Relaxed structures: P-3m1 Ta2C(0001) on P21/c La2SiO5(010)

15 cells of Ta2C(0001) on 2 of La2SiO5(010), with [11-20] along [100]; the film is strained by +0.0% and −1.4% in the plane and +0.6% along its normal. The learned potential PET-MAD placed the film on the substrate, for up to three pairs of terminations. DFT then relaxed up to 6 Å on each side of the interface, with the rest of the substrate held and the rest of the film rigid, and the same atoms of each slab alone.

The strained slab of P-3m1 Ta2C(0001) alone (45 C and 90 Ta atoms), relaxed in r2SCAN+rVV10:
135
Lattice="-2.962 8.7938 0 -14.0234 0 0 0 0 25.6" pbc="T T F"
Ta -4.858 0.528 6.597
Ta -7.861 1.114 6.597
Ta -10.863 1.7 6.597
Ta -13.865 2.287 6.597
Ta -2.844 2.873 6.597
Ta -5.846 3.459 6.597
Ta -8.848 4.046 6.597
Ta -11.85 4.632 6.597
Ta -14.852 5.218 6.597
Ta -3.831 5.804 6.597
Ta -6.833 6.391 6.597
Ta -9.835 6.977 6.597
Ta -12.837 7.563 6.597
Ta -15.84 8.149 6.597
Ta -4.818 8.736 6.597
C -0.179 0.53 7.829
C -3.181 1.117 7.829
C -6.183 1.703 7.829
C -9.185 2.289 7.829
C -12.187 2.875 7.829
C -1.166 3.461 7.829
C -4.168 4.048 7.829
C -7.17 4.634 7.829
C -10.172 5.22 7.829
C -13.175 5.806 7.829
C -2.153 6.393 7.829
C -5.155 6.979 7.829
C -8.158 7.565 7.829
C -11.16 8.152 7.829
C -14.162 8.738 7.829
Ta -9.522 0.533 9.076
Ta -12.524 1.119 9.076
Ta -1.503 1.706 9.076
Ta -4.505 2.292 9.076
Ta -7.507 2.878 9.076
Ta -10.509 3.464 9.076
Ta -13.511 4.051 9.076
Ta -2.49 4.637 9.076
Ta -5.492 5.223 9.076
Ta -8.494 5.809 9.076
Ta -11.496 6.396 9.076
Ta -14.498 6.982 9.076
Ta -3.477 7.568 9.076
Ta -6.479 8.154 9.076
Ta -9.482 8.741 9.076
Ta -4.862 0.548 11.538
Ta -7.864 1.134 11.538
Ta -10.866 1.72 11.538
Ta -13.868 2.307 11.538
Ta -2.847 2.893 11.538
Ta -5.849 3.479 11.538
Ta -8.851 4.065 11.538
Ta -11.853 4.652 11.538
Ta -14.855 5.238 11.538
Ta -3.834 5.824 11.538
Ta -6.836 6.41 11.538
Ta -9.838 6.997 11.538
Ta -12.841 7.583 11.538
Ta -15.843 8.169 11.538
Ta -4.822 8.755 11.538
C -0.187 0.549 12.8
C -3.189 1.135 12.8
C -6.191 1.721 12.8
C -9.193 2.307 12.8
C -12.195 2.894 12.8
C -1.174 3.48 12.8
C -4.176 4.066 12.8
C -7.178 4.652 12.8
C -10.18 5.239 12.8
C -13.182 5.825 12.8
C -2.161 6.411 12.8
C -5.163 6.997 12.8
C -8.165 7.584 12.8
C -11.168 8.17 12.8
C -14.17 8.756 12.8
Ta -9.534 0.55 14.062
Ta -12.536 1.136 14.062
Ta -1.515 1.723 14.062
Ta -4.517 2.309 14.062
Ta -7.519 2.895 14.062
Ta -10.521 3.481 14.062
Ta -13.524 4.068 14.062
Ta -2.502 4.654 14.062
Ta -5.505 5.24 14.062
Ta -8.507 5.826 14.062
Ta -11.509 6.413 14.062
Ta -14.511 6.999 14.062
Ta -3.49 7.585 14.062
Ta -6.492 8.171 14.062
Ta -9.494 8.758 14.062
Ta -4.855 0.561 16.482
Ta -7.857 1.147 16.482
Ta -10.859 1.733 16.482
Ta -13.861 2.319 16.482
Ta -2.84 2.906 16.482
Ta -5.842 3.492 16.482
Ta -8.845 4.078 16.482
Ta -11.847 4.664 16.482
Ta -14.849 5.251 16.482
Ta -3.828 5.837 16.482
Ta -6.83 6.423 16.482
Ta -9.832 7.009 16.482
Ta -12.834 7.596 16.482
Ta -15.836 8.182 16.482
Ta -4.815 8.768 16.482
C -14.204 0.563 17.742
C -3.183 1.149 17.742
C -6.185 1.736 17.742
C -9.187 2.322 17.742
C -12.189 2.908 17.742
C -15.191 3.494 17.742
C -4.17 4.08 17.742
C -7.172 4.667 17.742
C -10.174 5.253 17.742
C -13.176 5.839 17.742
C -16.178 6.426 17.742
C -5.157 7.012 17.742
C -8.159 7.598 17.742
C -11.161 8.184 17.742
C -14.164 8.771 17.742
Ta -9.531 0.564 19.02
Ta -12.533 1.15 19.02
Ta -1.511 1.736 19.02
Ta -4.514 2.322 19.02
Ta -7.516 2.909 19.02
Ta -10.518 3.495 19.02
Ta -13.52 4.081 19.02
Ta -2.499 4.667 19.02
Ta -5.501 5.253 19.02
Ta -8.503 5.84 19.02
Ta -11.505 6.426 19.02
Ta -14.507 7.012 19.02
Ta -3.486 7.599 19.02
Ta -6.488 8.185 19.02
Ta -9.491 8.771 19.02
